Relaxed structures from a DFT study of a free-standing (010) film of 6 cation layers cut from antipolar orthorhombic (Pbca) Hf0.5Zr0.5O2; indexed on a 10.0 × 5.2 × 5.1 Å cell, Hf and Zr in alternate planes, in-plane lattice relaxed, with areas as cut, bare

They can include metastable forms, forms that only their symmetry keeps from distorting, and reference structures, such as a clean host or a free molecule. Many lattices were held, and may come from another functional. Learned potentials proposed many of the starting structures, and made any amorphous part.

A film (12 Hf, 48 O and 12 Zr atoms), relaxed in r2SCAN+rVV10 with the lattice free:
72
Lattice="5.0692 0 0 0 10.1389 0 0 0 29.1" pbc="T T F"
O 2.428 4.945 6.982
O 0.098 10.014 6.982
O 2.386 2.172 7.054
O 0.14 7.241 7.054
Hf 1.201 1.038 8.095
Zr 3.253 3.556 8.129
Hf 1.325 6.108 8.095
Zr 4.342 8.625 8.13
O 4.706 2.178 8.727
O 2.889 7.247 8.728
O 4.985 4.887 9.16
O 2.612 9.957 9.159
O 2.425 4.9 9.557
O 0.102 9.97 9.558
O 2.156 2.391 9.73
O 0.371 7.461 9.73
Zr 3.819 1.167 10.399
Zr 3.778 6.236 10.4
Hf 1.179 3.907 10.84
Hf 1.35 8.977 10.839
O 4.449 2.936 11.303
O 3.148 8.006 11.304
O 0.04 0.232 11.943
O 2.489 5.301 11.943
O 2.555 0.25 11.966
O 5.043 5.319 11.966
O 1.893 2.897 12.513
O 0.636 7.966 12.512
Zr 3.765 3.904 13.058
Zr 3.834 8.973 13.058
Hf 1.257 1.171 13.423
Hf 1.273 6.241 13.423
O 4.459 2.144 13.901
O 3.14 7.213 13.901
O 0.005 4.859 14.492
O 2.526 9.929 14.492
O 2.521 4.845 14.597
O 0.009 9.914 14.597
O 1.912 2.171 15.169
O 0.618 7.24 15.169
Zr 3.825 1.195 15.667
Zr 3.775 6.264 15.667
Hf 1.245 3.908 16.025
Hf 1.286 8.978 16.025
O 4.459 2.955 16.512
O 3.142 8.024 16.512
O 0.086 0.276 17.068
O 2.446 5.345 17.068
O 2.596 0.214 17.246
O 5.005 5.283 17.246
O 1.971 2.918 17.759
O 0.561 7.987 17.759
Zr 3.77 3.902 18.301
Zr 3.831 8.972 18.3
Hf 1.39 1.173 18.653
Hf 1.142 6.243 18.653
O 4.714 2.262 19.19
O 2.888 7.332 19.19
O 2.423 4.897 19.615
O 0.109 9.966 19.615
O 4.962 4.906 19.831
O 2.64 9.976 19.83
O 2.193 2.172 20.463
O 0.341 7.24 20.464
Zr 4.142 1.239 20.96
Zr 3.461 6.309 20.959
Hf 1.252 3.835 21.057
Hf 1.282 8.905 21.057
O 4.787 2.852 21.865
O 2.816 7.922 21.865
O 2.364 5.041 22.118
O 0.173 10.111 22.118
